Relaxed structures from a DFT study of C on Al's site next to Ge on Al's site in Al2O3 (R-3c)

They can include metastable forms, forms that only their symmetry keeps from distorting, and reference structures, such as a clean host or a free molecule. Many lattices were held, and may come from another functional. Learned potentials proposed many of the starting structures, and made any amorphous part.

A supercell with the defect (30 Al, 1 C, 1 Ge and 48 O atoms, charge +2), relaxed in r2SCAN:
80
Lattice="4.7596 8.2438 0 9.5191 0 0 4.7596 -2.7479 -8.6642" pbc="T T T"
Al 9.483 0.003 -8.395
Al 14.281 -0.002 -8.412
Al 11.916 4.085 -8.396
Al 16.683 4.151 -8.395
O 5.683 -1.393 -7.588
O 10.432 -1.371 -7.592
O 7.827 -0.094 -7.613
O 12.614 -0.104 -7.587
O 10.23 1.474 -7.566
O 15.023 1.495 -7.588
O 12.827 2.701 -7.614
O 8.063 2.769 -7.567
O 10.269 3.998 -7.566
O 15.018 4.017 -7.592
O 12.631 5.595 -7.592
O 17.426 5.635 -7.613
Al 7.142 1.386 -6.739
Al 11.889 1.367 -6.739
Al 9.532 5.487 -6.739
Ge 14.281 5.495 -6.575
Al 11.949 -1.359 -6.267
Al 7.104 -1.342 -6.268
Al 14.271 2.698 -6.268
Al 9.521 2.746 -6.248
O 8.749 -1.41 -5.532
O 13.507 4.155 -5.532
O 15.828 5.494 -5.532
O 4.069 -1.494 -5.411
O 6.4 0.144 -5.412
O 11.148 0.063 -5.376
O 13.336 1.345 -5.411
O 8.569 1.409 -5.406
O 11.157 2.589 -5.407
O 6.384 2.679 -5.376
O 8.84 4.241 -5.407
O 11.033 5.498 -5.375
Al 9.446 -0.007 -4.656
Al 11.943 4.059 -4.655
Al 7.175 4.188 -4.656
Al 4.762 -0.001 -4.573
Al 11.886 1.332 -4.093
Al 7.113 1.405 -4.093
Al 9.564 5.503 -4.093
O 8.085 -0.001 -3.253
O 12.618 2.879 -3.253
O 7.859 5.364 -3.253
O 3.292 -0.034 -3.24
O 10.231 1.175 -3.241
O 5.468 1.288 -3.239
O 7.804 2.918 -3.242
O 10.525 4.148 -3.241
O 5.418 4.375 -3.219
O 12.981 5.485 -3.219
C 14.28 5.494 -3.237
O 14.921 6.624 -3.218
O 10.284 6.988 -3.239
Al 4.692 2.708 -2.354
Al 9.521 2.747 -2.431
Al 7.21 6.828 -2.354
Al 11.902 6.948 -2.354
Al 4.762 -0.002 -1.917
Al 9.477 0.075 -1.849
Al 11.857 4.044 -1.849
Al 7.23 4.12 -1.849
O 1.636 -0.156 -1.119
O 6.415 -0.097 -1.079
O 4.017 1.477 -1.08
O 8.755 1.535 -1.091
O 10.954 2.688 -1.09
O 6.191 2.783 -1.119
O 4.002 4.012 -1.069
O 8.855 4.015 -1.091
O 6.424 5.576 -1.069
O 11.218 5.612 -1.119
O 8.613 6.858 -1.08
O 13.379 6.894 -1.068
Al 2.375 1.342 -0.238
Al 7.118 1.394 -0.238
Al 4.761 5.495 -0.192
Al 9.551 5.504 -0.238

A supercell with the defect (30 Al, 1 C, 1 Ge and 48 O atoms, charge +2), relaxed in HSE06:
80
Lattice="4.7596 8.2438 0 9.5191 0 0 4.7596 -2.7479 -8.6642" pbc="T T T"
Al 9.483 0.002 -8.393
Al 14.281 -0.002 -8.411
Al 11.917 4.086 -8.393
Al 16.682 4.152 -8.393
O 5.684 -1.394 -7.587
O 10.429 -1.375 -7.592
O 7.826 -0.094 -7.613
O 12.614 -0.105 -7.587
O 10.229 1.474 -7.566
O 15.023 1.496 -7.587
O 12.827 2.7 -7.614
O 8.063 2.77 -7.567
O 10.27 3.997 -7.566
O 15.016 4.022 -7.592
O 12.637 5.595 -7.593
O 17.426 5.635 -7.613
Al 7.142 1.387 -6.74
Al 11.888 1.367 -6.74
Al 9.532 5.486 -6.74
Ge 14.281 5.495 -6.576
Al 11.949 -1.36 -6.267
Al 7.104 -1.342 -6.267
Al 14.27 2.698 -6.267
Al 9.521 2.746 -6.247
O 8.751 -1.412 -5.539
O 13.507 4.159 -5.539
O 15.825 5.492 -5.539
O 4.07 -1.495 -5.411
O 6.401 0.145 -5.412
O 11.147 0.062 -5.376
O 13.336 1.345 -5.411
O 8.568 1.409 -5.408
O 11.158 2.588 -5.408
O 6.385 2.68 -5.376
O 8.84 4.241 -5.408
O 11.034 5.496 -5.375
Al 9.444 -0.008 -4.66
Al 11.945 4.057 -4.66
Al 7.175 4.191 -4.66
Al 4.762 -0.001 -4.574
Al 11.886 1.331 -4.092
Al 7.113 1.406 -4.092
Al 9.565 5.502 -4.092
O 8.086 -0.001 -3.254
O 12.618 2.879 -3.254
O 7.859 5.363 -3.254
O 3.292 -0.035 -3.24
O 10.231 1.175 -3.242
O 5.467 1.289 -3.239
O 7.804 2.919 -3.242
O 10.526 4.147 -3.242
O 5.414 4.38 -3.216
O 12.988 5.486 -3.216
C 14.28 5.494 -3.232
O 14.918 6.619 -3.216
O 10.285 6.988 -3.24
Al 4.69 2.708 -2.353
Al 9.521 2.747 -2.433
Al 7.21 6.826 -2.353
Al 11.903 6.949 -2.353
Al 4.762 -0.002 -1.917
Al 9.478 0.076 -1.847
Al 11.856 4.044 -1.847
Al 7.23 4.12 -1.847
O 1.636 -0.157 -1.119
O 6.416 -0.097 -1.08
O 4.017 1.477 -1.08
O 8.754 1.535 -1.091
O 10.954 2.688 -1.09
O 6.19 2.784 -1.118
O 4 4.011 -1.067
O 8.856 4.015 -1.09
O 6.425 5.576 -1.068
O 11.219 5.612 -1.119
O 8.614 6.857 -1.08
O 13.379 6.895 -1.067
Al 2.376 1.341 -0.239
Al 7.117 1.394 -0.239
Al 4.761 5.495 -0.193
Al 9.551 5.505 -0.239

A supercell with the defect (30 Al, 1 C, 1 Ge and 48 O atoms, charge +2), relaxed in PBEsol:
80
Lattice="4.7596 8.2438 0 9.5191 0 0 4.7596 -2.7479 -8.6642" pbc="T T T"
Al 9.483 0.003 -8.393
Al 14.281 -0.002 -8.412
Al 11.916 4.086 -8.393
Al 16.682 4.151 -8.393
O 5.683 -1.394 -7.59
O 10.434 -1.371 -7.589
O 7.825 -0.095 -7.614
O 12.613 -0.104 -7.589
O 10.228 1.475 -7.565
O 15.024 1.496 -7.59
O 12.828 2.699 -7.615
O 8.064 2.77 -7.566
O 10.269 3.996 -7.565
O 15.017 4.015 -7.589
O 12.631 5.597 -7.59
O 17.426 5.637 -7.614
Al 7.142 1.387 -6.739
Al 11.888 1.367 -6.739
Al 9.532 5.486 -6.739
Ge 14.281 5.495 -6.574
Al 11.949 -1.359 -6.267
Al 7.103 -1.342 -6.268
Al 14.271 2.697 -6.267
Al 9.522 2.746 -6.245
O 8.748 -1.416 -5.525
O 13.512 4.157 -5.525
O 15.824 5.497 -5.525
O 4.069 -1.496 -5.411
O 6.401 0.145 -5.412
O 11.151 0.064 -5.375
O 13.336 1.345 -5.411
O 8.569 1.408 -5.404
O 11.159 2.589 -5.405
O 6.384 2.676 -5.376
O 8.839 4.241 -5.405
O 11.031 5.499 -5.375
Al 9.45 -0.01 -4.654
Al 11.944 4.064 -4.654
Al 7.17 4.186 -4.654
Al 4.762 -0.001 -4.574
Al 11.889 1.336 -4.09
Al 7.116 1.402 -4.091
Al 9.56 5.502 -4.09
O 8.086 -0.002 -3.253
O 12.618 2.88 -3.252
O 7.858 5.363 -3.252
O 3.293 -0.032 -3.24
O 10.231 1.173 -3.243
O 5.468 1.286 -3.239
O 7.801 2.92 -3.244
O 10.527 4.148 -3.243
O 5.423 4.374 -3.222
O 12.977 5.481 -3.221
C 14.28 5.494 -3.24
O 14.92 6.63 -3.222
O 10.282 6.988 -3.24
Al 4.696 2.709 -2.358
Al 9.521 2.747 -2.438
Al 7.206 6.83 -2.358
Al 11.902 6.943 -2.358
Al 4.762 -0.002 -1.915
Al 9.477 0.073 -1.848
Al 11.859 4.045 -1.848
Al 7.228 4.122 -1.848
O 1.637 -0.158 -1.119
O 6.416 -0.099 -1.078
O 4.019 1.478 -1.078
O 8.753 1.538 -1.095
O 10.952 2.685 -1.093
O 6.189 2.784 -1.118
O 4.005 4.013 -1.07
O 8.859 4.015 -1.094
O 6.422 5.578 -1.071
O 11.219 5.613 -1.119
O 8.611 6.859 -1.078
O 13.379 6.891 -1.07
Al 2.375 1.342 -0.241
Al 7.118 1.394 -0.241
Al 4.761 5.495 -0.195
Al 9.551 5.504 -0.241

A supercell with the defect (30 Al, 1 C, 1 Ge and 48 O atoms, charge +2), relaxed in RPBE:
80
Lattice="4.7596 8.2438 0 9.5191 0 0 4.7596 -2.7479 -8.6642" pbc="T T T"
Al 9.482 0.003 -8.393
Al 14.281 -0.002 -8.412
Al 11.916 4.085 -8.394
Al 16.684 4.152 -8.393
O 5.678 -1.394 -7.59
O 10.432 -1.367 -7.591
O 7.826 -0.091 -7.613
O 12.616 -0.1 -7.589
O 10.23 1.472 -7.565
O 15.026 1.491 -7.589
O 12.824 2.699 -7.614
O 8.06 2.77 -7.566
O 10.271 4 -7.565
O 15.021 4.015 -7.591
O 12.628 5.593 -7.591
O 17.428 5.633 -7.613
Al 7.143 1.388 -6.738
Al 11.887 1.367 -6.738
Al 9.532 5.485 -6.738
Ge 14.281 5.495 -6.572
Al 11.951 -1.358 -6.266
Al 7.102 -1.341 -6.267
Al 14.271 2.696 -6.266
Al 9.522 2.746 -6.245
O 8.743 -1.412 -5.519
O 13.511 4.151 -5.519
O 15.829 5.5 -5.518
O 4.068 -1.492 -5.411
O 6.399 0.142 -5.411
O 11.149 0.06 -5.374
O 13.339 1.344 -5.411
O 8.573 1.409 -5.403
O 11.156 2.592 -5.404
O 6.382 2.68 -5.374
O 8.838 4.237 -5.404
O 11.035 5.499 -5.373
Al 9.45 -0.009 -4.652
Al 11.943 4.063 -4.652
Al 7.171 4.186 -4.653
Al 4.762 -0.001 -4.573
Al 11.888 1.335 -4.09
Al 7.116 1.402 -4.09
Al 9.56 5.502 -4.089
O 8.082 -0.001 -3.252
O 12.62 2.876 -3.252
O 7.861 5.367 -3.252
O 3.289 -0.033 -3.24
O 10.233 1.177 -3.243
O 5.47 1.29 -3.239
O 7.805 2.916 -3.243
O 10.523 4.148 -3.243
O 5.423 4.369 -3.23
O 12.973 5.483 -3.23
C 14.28 5.494 -3.245
O 14.924 6.632 -3.23
O 10.285 6.984 -3.239
Al 4.696 2.709 -2.357
Al 9.521 2.747 -2.44
Al 7.206 6.831 -2.358
Al 11.902 6.943 -2.358
Al 4.762 -0.002 -1.915
Al 9.476 0.075 -1.848
Al 11.858 4.043 -1.848
Al 7.23 4.122 -1.848
O 1.634 -0.155 -1.12
O 6.414 -0.095 -1.078
O 4.017 1.474 -1.078
O 8.75 1.535 -1.094
O 10.956 2.684 -1.093
O 6.193 2.785 -1.12
O 4.002 4.016 -1.07
O 8.858 4.019 -1.094
O 6.42 5.574 -1.071
O 11.219 5.609 -1.121
O 8.616 6.859 -1.078
O 13.383 6.891 -1.07
Al 2.374 1.34 -0.241
Al 7.117 1.395 -0.241
Al 4.761 5.495 -0.195
Al 9.553 5.504 -0.241
